Relaxed structures from a DFT study of thiophene adsorbed on bare Cu2O(111)

They can include metastable forms and reference structures, such as a clean host or a free molecule. Learned potentials proposed many of the starting structures, and made any amorphous part.

A slab (C4Cu64H4O32S), relaxed in r2SCAN+rVV10 with the first 48 atoms held:
105
Lattice="11.9648 0 0 -5.9824 10.3618 0 0 0 30" pbc="T T F"
O 3.5 1.739 5
O 9.482 1.739 5
O 0.509 6.92 5
O 6.491 6.92 5
Cu -1.04 2.603 5.627
Cu 4.942 2.603 5.627
Cu -4.031 7.784 5.627
Cu 1.951 7.784 5.627
Cu 3.378 0.077 5.687
Cu 9.361 0.077 5.687
Cu 2.124 2.662 5.716
Cu 8.107 2.662 5.716
Cu 0.387 5.258 5.687
Cu 6.369 5.258 5.687
Cu -0.867 7.843 5.716
Cu 5.116 7.843 5.716
O 0.505 3.472 6.111
O 6.487 3.472 6.111
O -2.486 8.653 6.111
O 3.496 8.653 6.111
Cu -2.011 4.684 6.224
Cu 3.971 4.684 6.224
Cu -5.002 9.865 6.224
Cu 0.98 9.865 6.224
O -0.15 0.395 7.472
O 5.833 0.395 7.472
O -3.141 5.576 7.472
O 2.841 5.576 7.472
Cu 0.05 3.676 7.914
Cu 6.032 3.676 7.914
Cu -2.941 8.857 7.914
Cu 3.041 8.857 7.914
Cu 1.334 1.229 8.211
Cu 4.325 1.218 8.158
Cu 7.316 1.229 8.211
Cu 10.307 1.218 8.158
Cu -1.658 6.41 8.211
Cu 1.334 6.399 8.158
Cu 4.325 6.41 8.211
Cu 7.316 6.399 8.158
Cu 2.772 3.872 8.253
Cu 8.754 3.872 8.253
Cu -0.219 9.053 8.253
Cu 5.763 9.053 8.253
O 2.842 2.11 8.836
O 8.824 2.11 8.836
O -0.149 7.291 8.836
O 5.833 7.291 8.836
O 5.754 3.947 9.733
O 2.682 8.799 9.739
O -3.21 9.092 9.743
O -0.172 3.755 9.758
Cu -1.665 4.729 10.277
Cu -4.8 9.863 10.315
Cu 1.277 9.873 10.301
Cu -0.273 2.011 10.387
Cu 5.803 2.222 10.413
Cu 7.274 4.813 10.361
Cu -3.157 7.374 10.432
Cu 4.162 9.675 10.432
Cu -1.698 9.978 10.354
Cu 4.255 4.705 10.534
Cu 2.73 7.107 10.526
Cu 1.31 4.554 10.556
Cu 8.755 1.838 10.652
Cu 2.951 2.099 10.666
Cu -0.231 7.011 10.656
Cu 5.879 7.33 10.666
O 11.595 0.278 11.037
O 5.806 0.472 10.987
O -3.149 5.625 10.998
O 2.746 5.43 11.354
Cu 9.094 4.421 12.43
Cu -0.041 9.645 12.449
O 8.674 1.508 12.476
O 3.099 2.077 12.507
O -0.372 6.643 12.476
O 5.969 7.41 12.506
Cu 0.686 0.291 12.613
Cu 7.387 2.761 12.847
Cu 4.647 3.06 12.751
Cu 6.047 5.581 12.76
Cu 4.229 7.961 12.77
Cu 3.088 0.287 12.949
Cu 10.239 2.367 12.933
Cu 1.373 2.639 12.869
Cu -0.396 4.829 12.861
Cu 1.142 7.605 12.91
Cu -1.662 7.887 12.9
Cu -4.441 8.32 12.896
Cu 2.511 10.083 12.86
Cu 3.158 5.244 13.189
O 6.12 3.895 13.406
O -0.228 3.15 13.533
O 2.633 8.411 13.513
O -2.911 8.973 13.604
H 4.727 4.825 15.13
C 2.767 5.822 15.148
H 3.008 6.877 15.123
C 3.649 4.731 15.181
H 3.482 2.564 15.638
C 2.987 3.524 15.575
S 1.178 5.343 15.643
C 1.666 3.711 15.851
H 0.929 2.967 16.108

A slab (C4Cu64H4O32S), relaxed in r2SCAN+rVV10 with the first 48 atoms held:
105
Lattice="11.9648 0 0 -5.9824 10.3618 0 0 0 30" pbc="T T F"
O 3.5 1.739 5
O 9.482 1.739 5
O 0.509 6.92 5
O 6.491 6.92 5
Cu -1.04 2.603 5.627
Cu 4.942 2.603 5.627
Cu -4.031 7.784 5.627
Cu 1.951 7.784 5.627
Cu 3.378 0.077 5.687
Cu 9.361 0.077 5.687
Cu 2.124 2.662 5.716
Cu 8.107 2.662 5.716
Cu 0.387 5.258 5.687
Cu 6.369 5.258 5.687
Cu -0.867 7.843 5.716
Cu 5.116 7.843 5.716
O 0.505 3.472 6.111
O 6.487 3.472 6.111
O -2.486 8.653 6.111
O 3.496 8.653 6.111
Cu -2.011 4.684 6.224
Cu 3.971 4.684 6.224
Cu -5.002 9.865 6.224
Cu 0.98 9.865 6.224
O -0.15 0.395 7.472
O 5.833 0.395 7.472
O -3.141 5.576 7.472
O 2.841 5.576 7.472
Cu 0.05 3.676 7.914
Cu 6.032 3.676 7.914
Cu -2.941 8.857 7.914
Cu 3.041 8.857 7.914
Cu 1.334 1.229 8.211
Cu 4.325 1.218 8.158
Cu 7.316 1.229 8.211
Cu 10.307 1.218 8.158
Cu -1.658 6.41 8.211
Cu 1.334 6.399 8.158
Cu 4.325 6.41 8.211
Cu 7.316 6.399 8.158
Cu 2.772 3.872 8.253
Cu 8.754 3.872 8.253
Cu -0.219 9.053 8.253
Cu 5.763 9.053 8.253
O 2.842 2.11 8.836
O 8.824 2.11 8.836
O -0.149 7.291 8.836
O 5.833 7.291 8.836
O 5.796 3.925 9.738
O 2.674 8.853 9.733
O -3.206 9.088 9.742
O -0.217 3.739 9.752
Cu -1.688 4.736 10.286
Cu -4.791 9.859 10.325
Cu 1.259 9.907 10.303
Cu -0.289 2.001 10.396
Cu 5.82 2.208 10.434
Cu 7.296 4.811 10.378
Cu -3.152 7.376 10.445
Cu 4.167 9.694 10.434
Cu -1.702 9.975 10.368
Cu 1.278 4.552 10.493
Cu 4.271 4.691 10.466
Cu 2.716 7.144 10.459
Cu 8.763 1.838 10.661
Cu 2.941 2.111 10.668
Cu -0.227 7.006 10.657
Cu 5.901 7.33 10.667
O 5.786 0.469 11.033
O -3.149 5.638 11.043
O 11.607 0.27 11.05
O 2.74 5.441 11.204
Cu 9.108 4.397 12.444
O 8.691 1.485 12.489
O 3.083 2.115 12.51
O -0.351 6.629 12.479
O 5.992 7.399 12.508
Cu 0.024 9.61 12.458
Cu 0.686 0.31 12.63
Cu 4.641 3.089 12.749
Cu 6.047 5.566 12.786
Cu 4.251 7.932 12.81
Cu 3.086 0.319 12.938
Cu 1.363 2.651 12.92
Cu 7.394 2.74 12.858
Cu -0.385 4.826 12.892
Cu 1.177 7.563 12.926
Cu -1.641 7.887 12.88
Cu -4.422 8.329 12.88
Cu 2.541 10.052 12.885
Cu 10.251 2.354 12.966
Cu 3.356 5.421 12.986
O 6.126 3.877 13.43
O -0.233 3.161 13.59
O 2.655 8.376 13.553
O -2.884 8.994 13.566
S 3.411 5.396 15.166
H 3.904 3.012 15.453
H 1.516 6.898 15.545
C 3.116 3.738 15.581
C 1.803 5.86 15.626
C 1.857 3.578 16.067
C 1.107 4.791 16.094
H 1.464 2.623 16.389
H 0.084 4.854 16.439

A slab (C4Cu64H4O32S), relaxed in r2SCAN+rVV10 with the first 48 atoms held:
105
Lattice="11.9648 0 0 -5.9824 10.3618 0 0 0 30" pbc="T T F"
O 3.5 1.739 5
O 9.482 1.739 5
O 0.509 6.92 5
O 6.491 6.92 5
Cu -1.04 2.603 5.627
Cu 4.942 2.603 5.627
Cu -4.031 7.784 5.627
Cu 1.951 7.784 5.627
Cu 3.378 0.077 5.687
Cu 9.361 0.077 5.687
Cu 2.124 2.662 5.716
Cu 8.107 2.662 5.716
Cu 0.387 5.258 5.687
Cu 6.369 5.258 5.687
Cu -0.867 7.843 5.716
Cu 5.116 7.843 5.716
O 0.505 3.472 6.111
O 6.487 3.472 6.111
O -2.486 8.653 6.111
O 3.496 8.653 6.111
Cu -2.011 4.684 6.224
Cu 3.971 4.684 6.224
Cu -5.002 9.865 6.224
Cu 0.98 9.865 6.224
O -0.15 0.395 7.472
O 5.833 0.395 7.472
O -3.141 5.576 7.472
O 2.841 5.576 7.472
Cu 0.05 3.676 7.914
Cu 6.032 3.676 7.914
Cu -2.941 8.857 7.914
Cu 3.041 8.857 7.914
Cu 1.334 1.229 8.211
Cu 4.325 1.218 8.158
Cu 7.316 1.229 8.211
Cu 10.307 1.218 8.158
Cu -1.658 6.41 8.211
Cu 1.334 6.399 8.158
Cu 4.325 6.41 8.211
Cu 7.316 6.399 8.158
Cu 2.772 3.872 8.253
Cu 8.754 3.872 8.253
Cu -0.219 9.053 8.253
Cu 5.763 9.053 8.253
O 2.842 2.11 8.836
O 8.824 2.11 8.836
O -0.149 7.291 8.836
O 5.833 7.291 8.836
O 5.724 3.903 9.739
O -3.304 8.945 9.739
O 2.739 9.122 9.732
O -0.189 3.619 9.755
Cu 1.243 4.681 10.288
Cu 7.32 4.683 10.294
Cu -1.79 9.898 10.26
Cu 5.698 2.188 10.431
Cu -1.65 4.516 10.449
Cu 4.226 4.798 10.36
Cu -3.183 7.209 10.382
Cu 2.72 7.396 10.409
Cu 1.235 9.995 10.376
Cu -0.201 1.922 10.53
Cu -4.773 9.748 10.547
Cu 4.248 9.871 10.529
Cu 2.807 1.834 10.659
Cu 8.672 2.134 10.662
Cu -0.186 7.033 10.655
Cu 5.625 7.251 10.658
O 5.668 0.44 10.997
O -3.105 5.478 11.036
O 2.697 5.646 10.98
O 11.735 0.243 11.355
Cu 2.566 4.447 12.434
Cu -0.594 9.608 12.434
O 2.88 1.447 12.48
O 8.512 2.213 12.498
O -0.162 6.71 12.481
O 5.401 7.219 12.491
Cu 7.799 5.44 12.606
Cu 10.248 2.796 12.745
Cu 3.861 8.213 12.732
Cu 8.452 0.389 12.783
Cu 0.013 4.918 12.844
Cu 1.366 2.416 12.896
Cu 4.175 2.685 12.913
Cu 6.955 3.112 12.899
Cu -1.732 7.557 12.935
Cu 7.124 7.798 12.878
Cu 1.128 7.958 12.868
Cu -3.079 9.998 12.858
Cu 5.402 5.434 12.951
Cu 11.339 0.029 13.188
O 2.416 9.066 13.434
O -0.118 3.243 13.483
O -3.238 8.325 13.535
O 5.429 3.763 13.618
H 11.003 1.656 15.11
H 3.923 9.588 15.136
C 4.982 9.819 15.133
C -0.408 0.729 15.187
C 0.959 0.674 15.596
S 6.118 8.606 15.642
H 1.591 1.547 15.679
C -4.609 9.766 15.876
H -3.618 9.435 16.143

A slab (C4Cu64H4O32S), relaxed in r2SCAN+rVV10 with the first 48 atoms held:
105
Lattice="11.9648 0 0 -5.9824 10.3618 0 0 0 30" pbc="T T F"
O 3.5 1.739 5
O 9.482 1.739 5
O 0.509 6.92 5
O 6.491 6.92 5
Cu -1.04 2.603 5.627
Cu 4.942 2.603 5.627
Cu -4.031 7.784 5.627
Cu 1.951 7.784 5.627
Cu 3.378 0.077 5.687
Cu 9.361 0.077 5.687
Cu 2.124 2.662 5.716
Cu 8.107 2.662 5.716
Cu 0.387 5.258 5.687
Cu 6.369 5.258 5.687
Cu -0.867 7.843 5.716
Cu 5.116 7.843 5.716
O 0.505 3.472 6.111
O 6.487 3.472 6.111
O -2.486 8.653 6.111
O 3.496 8.653 6.111
Cu -2.011 4.684 6.224
Cu 3.971 4.684 6.224
Cu -5.002 9.865 6.224
Cu 0.98 9.865 6.224
O -0.15 0.395 7.472
O 5.833 0.395 7.472
O -3.141 5.576 7.472
O 2.841 5.576 7.472
Cu 0.05 3.676 7.914
Cu 6.032 3.676 7.914
Cu -2.941 8.857 7.914
Cu 3.041 8.857 7.914
Cu 1.334 1.229 8.211
Cu 4.325 1.218 8.158
Cu 7.316 1.229 8.211
Cu 10.307 1.218 8.158
Cu -1.658 6.41 8.211
Cu 1.334 6.399 8.158
Cu 4.325 6.41 8.211
Cu 7.316 6.399 8.158
Cu 2.772 3.872 8.253
Cu 8.754 3.872 8.253
Cu -0.219 9.053 8.253
Cu 5.763 9.053 8.253
O 2.842 2.11 8.836
O 8.824 2.11 8.836
O -0.149 7.291 8.836
O 5.833 7.291 8.836
O -0.187 3.924 9.738
O -3.309 8.854 9.733
O 2.775 9.089 9.742
O 5.764 3.739 9.752
Cu 4.293 4.736 10.286
Cu -4.724 9.907 10.303
Cu 1.189 9.859 10.325
Cu 5.693 2.001 10.396
Cu -0.163 2.207 10.435
Cu 1.312 4.811 10.378
Cu 2.829 7.377 10.445
Cu -1.817 9.695 10.433
Cu 4.278 9.975 10.368
Cu 7.26 4.553 10.492
Cu -1.71 4.692 10.465
Cu -3.267 7.145 10.459
Cu 2.778 1.837 10.661
Cu 8.926 2.111 10.669
Cu 5.754 7.006 10.658
Cu -0.086 7.33 10.667
O -0.199 0.468 11.034
O 2.832 5.638 11.043
O 5.622 0.27 11.051
O 8.722 5.442 11.202
Cu 3.123 4.397 12.443
O 2.703 1.484 12.488
O 9.068 2.115 12.512
O 5.626 6.628 12.479
O 0.003 7.399 12.509
Cu 6.003 9.604 12.456
Cu 6.669 0.311 12.629
Cu -1.341 3.088 12.758
Cu 0.056 5.568 12.787
Cu -1.739 7.924 12.818
Cu 9.068 0.317 12.937
Cu 1.408 2.74 12.858
Cu 7.345 2.652 12.913
Cu 5.595 4.825 12.892
Cu 7.154 7.559 12.93
Cu 4.336 7.885 12.88
Cu 1.555 8.328 12.88
Cu -3.445 10.052 12.883
Cu 4.263 2.353 12.962
Cu -2.647 5.406 12.99
O 0.143 3.88 13.431
O 5.747 3.158 13.582
O -3.333 8.377 13.555
O 3.093 8.992 13.566
S -2.617 5.345 15.168
H 9.575 2.917 15.443
C 8.874 3.726 15.579
C 7.804 5.982 15.639
H 7.634 7.044 15.56
C 7.611 3.705 16.079
C 6.999 4.994 16.113
H 7.116 2.799 16.398
H 5.994 5.169 16.471

A slab (C4Cu64H4O32S), relaxed in r2SCAN+rVV10 with the first 48 atoms held:
105
Lattice="11.9648 0 0 -5.9824 10.3618 0 0 0 30" pbc="T T F"
O 3.5 1.739 5
O 9.482 1.739 5
O 0.509 6.92 5
O 6.491 6.92 5
Cu -1.04 2.603 5.627
Cu 4.942 2.603 5.627
Cu -4.031 7.784 5.627
Cu 1.951 7.784 5.627
Cu 3.378 0.077 5.687
Cu 9.361 0.077 5.687
Cu 2.124 2.662 5.716
Cu 8.107 2.662 5.716
Cu 0.387 5.258 5.687
Cu 6.369 5.258 5.687
Cu -0.867 7.843 5.716
Cu 5.116 7.843 5.716
O 0.505 3.472 6.111
O 6.487 3.472 6.111
O -2.486 8.653 6.111
O 3.496 8.653 6.111
Cu -2.011 4.684 6.224
Cu 3.971 4.684 6.224
Cu -5.002 9.865 6.224
Cu 0.98 9.865 6.224
O -0.15 0.395 7.472
O 5.833 0.395 7.472
O -3.141 5.576 7.472
O 2.841 5.576 7.472
Cu 0.05 3.676 7.914
Cu 6.032 3.676 7.914
Cu -2.941 8.857 7.914
Cu 3.041 8.857 7.914
Cu 1.334 1.229 8.211
Cu 4.325 1.218 8.158
Cu 7.316 1.229 8.211
Cu 10.307 1.218 8.158
Cu -1.658 6.41 8.211
Cu 1.334 6.399 8.158
Cu 4.325 6.41 8.211
Cu 7.316 6.399 8.158
Cu 2.772 3.872 8.253
Cu 8.754 3.872 8.253
Cu -0.219 9.053 8.253
Cu 5.763 9.053 8.253
O 2.842 2.11 8.836
O 8.824 2.11 8.836
O -0.149 7.291 8.836
O 5.833 7.291 8.836
O -0.31 3.615 9.739
O 5.763 3.911 9.743
O -3.22 9.126 9.733
O 2.817 8.936 9.758
Cu -1.714 4.69 10.301
Cu 4.173 4.682 10.315
Cu 1.324 9.91 10.278
Cu 5.815 2.193 10.432
Cu 1.17 4.492 10.432
Cu 7.275 4.795 10.354
Cu 2.717 7.192 10.387
Cu -3.171 7.401 10.413
Cu -1.701 9.992 10.361
Cu -0.262 1.923 10.527
Cu -4.72 9.883 10.533
Cu 4.298 9.734 10.556
Cu 8.741 1.831 10.655
Cu 2.886 2.145 10.667
Cu -0.22 7.018 10.652
Cu 5.939 7.277 10.666
O 5.823 0.445 10.998
O 2.62 5.458 11.036
O -3.168 5.651 10.987
O 11.718 0.245 11.354
Cu 8.932 4.463 12.45
Cu 0.115 9.6 12.429
O 8.6 1.464 12.475
O 2.975 2.222 12.506
O -0.302 6.688 12.476
O 6.083 7.253 12.507
Cu 3.671 5.468 12.615
Cu -4.332 8.232 12.749
Cu 3.053 0.394 12.764
Cu 1.236 2.779 12.768
Cu -1.59 7.939 12.848
Cu 10.115 2.423 12.913
Cu 7.309 2.707 12.901
Cu 4.528 3.134 12.897
Cu -0.481 4.901 12.861
Cu 1.262 7.549 12.933
Cu 4.356 7.819 12.868
Cu 2.592 10.013 12.86
Cu 6.073 5.463 12.95
Cu 0.15 0.045 13.191
O -2.861 9.069 13.409
O -0.358 3.228 13.515
O 2.758 8.336 13.535
O 6.058 3.788 13.606
C -0.19 0.639 15.148
H 0.113 1.678 15.124
H -4.275 9.888 15.124
C -5.357 9.859 15.183
H 6.313 7.707 15.648
C 5.877 8.695 15.585
S 10.163 0.257 15.654
C 4.572 8.963 15.87
H 3.794 8.263 16.132

A slab (C4Cu64H4O32S), relaxed in r2SCAN+rVV10 with the first 48 atoms held:
105
Lattice="11.9648 0 0 -5.9824 10.3618 0 0 0 30" pbc="T T F"
O 3.5 1.739 5
O 9.482 1.739 5
O 0.509 6.92 5
O 6.491 6.92 5
Cu -1.04 2.603 5.627
Cu 4.942 2.603 5.627
Cu -4.031 7.784 5.627
Cu 1.951 7.784 5.627
Cu 3.378 0.077 5.687
Cu 9.361 0.077 5.687
Cu 2.124 2.662 5.716
Cu 8.107 2.662 5.716
Cu 0.387 5.258 5.687
Cu 6.369 5.258 5.687
Cu -0.867 7.843 5.716
Cu 5.116 7.843 5.716
O 0.505 3.472 6.111
O 6.487 3.472 6.111
O -2.486 8.653 6.111
O 3.496 8.653 6.111
Cu -2.011 4.684 6.224
Cu 3.971 4.684 6.224
Cu -5.002 9.865 6.224
Cu 0.98 9.865 6.224
O -0.15 0.395 7.472
O 5.833 0.395 7.472
O -3.141 5.576 7.472
O 2.841 5.576 7.472
Cu 0.05 3.676 7.914
Cu 6.032 3.676 7.914
Cu -2.941 8.857 7.914
Cu 3.041 8.857 7.914
Cu 1.334 1.229 8.211
Cu 4.325 1.218 8.158
Cu 7.316 1.229 8.211
Cu 10.307 1.218 8.158
Cu -1.658 6.41 8.211
Cu 1.334 6.399 8.158
Cu 4.325 6.41 8.211
Cu 7.316 6.399 8.158
Cu 2.772 3.872 8.253
Cu 8.754 3.872 8.253
Cu -0.219 9.053 8.253
Cu 5.763 9.053 8.253
O 2.842 2.11 8.836
O 8.824 2.11 8.836
O -0.149 7.291 8.836
O 5.833 7.291 8.836
O -0.318 3.672 9.733
O 5.765 3.909 9.742
O -3.179 9.106 9.739
O 2.775 8.92 9.752
Cu -1.733 4.726 10.303
Cu 4.179 4.678 10.325
Cu 1.304 9.917 10.286
Cu 5.819 2.197 10.444
Cu 1.174 4.513 10.434
Cu 7.269 4.795 10.367
Cu 2.703 7.182 10.396
Cu -3.154 7.389 10.435
Cu -1.679 9.993 10.378
Cu -0.276 1.962 10.459
Cu 4.27 9.733 10.494
Cu -4.701 9.873 10.466
Cu 8.745 1.826 10.658
Cu 2.906 2.149 10.667
Cu -0.215 7.018 10.661
Cu 5.935 7.293 10.669
O 5.824 0.458 11.041
O -3.19 5.649 11.034
O 2.63 5.451 11.052
O 11.714 0.261 11.205
Cu 0.129 9.579 12.443
O 8.616 1.447 12.479
O 2.995 2.219 12.508
Cu 8.992 4.424 12.455
O -0.29 6.665 12.488
O 6.078 7.296 12.512
Cu 3.679 5.491 12.629
Cu 3.048 0.388 12.788
Cu 1.254 2.743 12.816
Cu -4.332 8.267 12.761
Cu 10.145 2.378 12.928
Cu 7.327 2.705 12.882
Cu 4.547 3.148 12.882
Cu -0.454 4.871 12.881
Cu 6.078 5.499 12.94
Cu 4.353 7.833 12.909
Cu -1.585 7.922 12.859
Cu 2.603 10.007 12.891
Cu 0.342 0.23 12.995
Cu 1.27 7.535 12.96
O -2.848 9.062 13.432
O -0.341 3.196 13.551
O 6.084 3.812 13.569
O 2.755 8.339 13.579
S 0.376 0.161 15.172
H 6.571 8.092 15.435
H 10.64 1.87 15.579
C 5.877 8.905 15.577
C 10.803 0.806 15.653
C 4.616 8.89 16.083
C 4.012 10.182 16.125
H 4.116 7.986 16.401
H 8.991 0.001 16.488

A slab (C4Cu64H4O32S), relaxed in r2SCAN+rVV10 with the first 48 atoms held:
105
Lattice="11.9648 0 0 -5.9824 10.3618 0 0 0 30" pbc="T T F"
O 3.5 1.739 5
O 9.482 1.739 5
O 0.509 6.92 5
O 6.491 6.92 5
Cu -1.04 2.603 5.627
Cu 4.942 2.603 5.627
Cu -4.031 7.784 5.627
Cu 1.951 7.784 5.627
Cu 3.378 0.077 5.687
Cu 9.361 0.077 5.687
Cu 2.124 2.662 5.716
Cu 8.107 2.662 5.716
Cu 0.387 5.258 5.687
Cu 6.369 5.258 5.687
Cu -0.867 7.843 5.716
Cu 5.116 7.843 5.716
O 0.505 3.472 6.111
O 6.487 3.472 6.111
O -2.486 8.653 6.111
O 3.496 8.653 6.111
Cu -2.011 4.684 6.224
Cu 3.971 4.684 6.224
Cu -5.002 9.865 6.224
Cu 0.98 9.865 6.224
O -0.15 0.395 7.472
O 5.833 0.395 7.472
O -3.141 5.576 7.472
O 2.841 5.576 7.472
Cu 0.05 3.676 7.914
Cu 6.032 3.676 7.914
Cu -2.941 8.857 7.914
Cu 3.041 8.857 7.914
Cu 1.334 1.229 8.211
Cu 4.325 1.218 8.158
Cu 7.316 1.229 8.211
Cu 10.307 1.218 8.158
Cu -1.658 6.41 8.211
Cu 1.334 6.399 8.158
Cu 4.325 6.41 8.211
Cu 7.316 6.399 8.158
Cu 2.772 3.872 8.253
Cu 8.754 3.872 8.253
Cu -0.219 9.053 8.253
Cu 5.763 9.053 8.253
O 2.842 2.11 8.836
O 8.824 2.11 8.836
O -0.149 7.291 8.836
O 5.833 7.291 8.836
O -0.315 3.609 9.737
O 5.765 3.91 9.745
O -3.23 9.128 9.731
O 2.831 8.935 9.761
Cu -1.717 4.689 10.299
Cu 4.175 4.677 10.317
Cu 1.333 9.908 10.269
Cu -1.706 9.994 10.348
Cu 5.816 2.19 10.43
Cu 1.165 4.486 10.425
Cu 7.275 4.798 10.356
Cu 2.721 7.189 10.384
Cu -3.177 7.403 10.414
Cu -0.268 1.919 10.527
Cu -4.726 9.885 10.542
Cu 4.308 9.736 10.57
Cu 8.73 1.835 10.655
Cu 2.891 2.147 10.667
Cu -0.206 7.002 10.653
Cu 5.929 7.295 10.666
O 5.824 0.436 10.984
O 2.616 5.451 11.025
O -3.167 5.653 10.988
O 11.72 0.253 11.376
Cu 0.098 9.562 12.394
O 8.568 1.471 12.474
O 2.98 2.211 12.508
Cu 8.94 4.466 12.451
O -0.276 6.641 12.474
O 6.069 7.287 12.506
Cu 3.657 5.494 12.609
Cu 3.068 0.372 12.731
Cu 1.238 2.748 12.792
Cu -1.569 7.892 12.838
Cu -4.327 8.247 12.752
Cu 2.562 10.017 12.832
Cu 10.095 2.41 12.903
Cu 7.288 2.73 12.889
Cu 4.521 3.151 12.889
Cu -0.473 4.858 12.866
Cu 1.273 7.53 12.936
Cu 4.347 7.834 12.885
Cu 6.055 5.498 12.952
Cu 0.31 0.151 13.19
O -2.815 9.049 13.384
O -0.367 3.183 13.521
O 2.747 8.358 13.54
O 6.045 3.82 13.597
H -0.549 1.581 15.135
C -5.093 10.293 15.147
H 1.84 0.443 15.206
C 11.574 0.51 15.197
S 6.804 8.625 15.633
C 4.589 9.927 15.555
H 3.533 10.152 15.6
C 5.102 8.687 15.814
H 4.553 7.791 16.062

A slab (C4Cu64H4O32S), relaxed in r2SCAN+rVV10 with the first 48 atoms held:
105
Lattice="11.9648 0 0 -5.9824 10.3618 0 0 0 30" pbc="T T F"
O 3.5 1.739 5
O 9.482 1.739 5
O 0.509 6.92 5
O 6.491 6.92 5
Cu -1.04 2.603 5.627
Cu 4.942 2.603 5.627
Cu -4.031 7.784 5.627
Cu 1.951 7.784 5.627
Cu 3.378 0.077 5.687
Cu 9.361 0.077 5.687
Cu 2.124 2.662 5.716
Cu 8.107 2.662 5.716
Cu 0.387 5.258 5.687
Cu 6.369 5.258 5.687
Cu -0.867 7.843 5.716
Cu 5.116 7.843 5.716
O 0.505 3.472 6.111
O 6.487 3.472 6.111
O -2.486 8.653 6.111
O 3.496 8.653 6.111
Cu -2.011 4.684 6.224
Cu 3.971 4.684 6.224
Cu -5.002 9.865 6.224
Cu 0.98 9.865 6.224
O -0.15 0.395 7.472
O 5.833 0.395 7.472
O -3.141 5.576 7.472
O 2.841 5.576 7.472
Cu 0.05 3.676 7.914
Cu 6.032 3.676 7.914
Cu -2.941 8.857 7.914
Cu 3.041 8.857 7.914
Cu 1.334 1.229 8.211
Cu 4.325 1.218 8.158
Cu 7.316 1.229 8.211
Cu 10.307 1.218 8.158
Cu -1.658 6.41 8.211
Cu 1.334 6.399 8.158
Cu 4.325 6.41 8.211
Cu 7.316 6.399 8.158
Cu 2.772 3.872 8.253
Cu 8.754 3.872 8.253
Cu -0.219 9.053 8.253
Cu 5.763 9.053 8.253
O 2.842 2.11 8.836
O 8.824 2.11 8.836
O -0.149 7.291 8.836
O 5.833 7.291 8.836
O -0.311 3.616 9.736
O 5.763 3.903 9.745
O -3.227 9.12 9.733
O 2.821 8.94 9.759
Cu -1.71 4.697 10.297
Cu 4.175 4.679 10.312
Cu 1.322 9.909 10.276
Cu 5.81 2.184 10.433
Cu 1.168 4.495 10.427
Cu 7.276 4.788 10.356
Cu 2.727 7.196 10.39
Cu -3.176 7.393 10.408
Cu -1.708 9.984 10.361
Cu -0.269 1.924 10.522
Cu -4.728 9.877 10.531
Cu 4.305 9.732 10.562
Cu 8.738 1.833 10.656
Cu 2.886 2.135 10.668
Cu -0.2 7.028 10.655
Cu 5.932 7.271 10.666
O 5.814 0.435 10.999
O 2.621 5.457 11.027
O -3.169 5.647 10.989
O 11.719 0.252 11.357
Cu 8.939 4.436 12.434
Cu 0.116 9.588 12.427
O 8.591 1.457 12.475
O 2.961 2.182 12.51
O -0.264 6.702 12.48
O 6.06 7.22 12.509
Cu 3.64 5.406 12.625
Cu -4.347 8.184 12.743
Cu 3.02 0.348 12.755
Cu 1.219 2.733 12.791
Cu -0.468 4.908 12.824
Cu 4.322 7.765 12.828
Cu -1.584 7.92 12.848
Cu 10.108 2.402 12.923
Cu 7.296 2.693 12.901
Cu 4.512 3.09 12.909
Cu 2.581 10.011 12.851
Cu 6.048 5.43 12.954
Cu 1.292 7.562 12.965
Cu 0.33 0.173 13.17
O -2.879 9.021 13.409
O -0.377 3.241 13.487
O 6.036 3.757 13.615
O 2.785 8.361 13.568
H 5.173 8.957 14.846
H -4.26 9.724 15.125
C 5.485 9.973 15.064
C 0.851 0.005 15.151
H 9.502 0.5 15.568
C 10.579 0.607 15.567
S 0.972 1.559 15.913
C -0.726 1.7 16.052
H -1.156 2.614 16.431
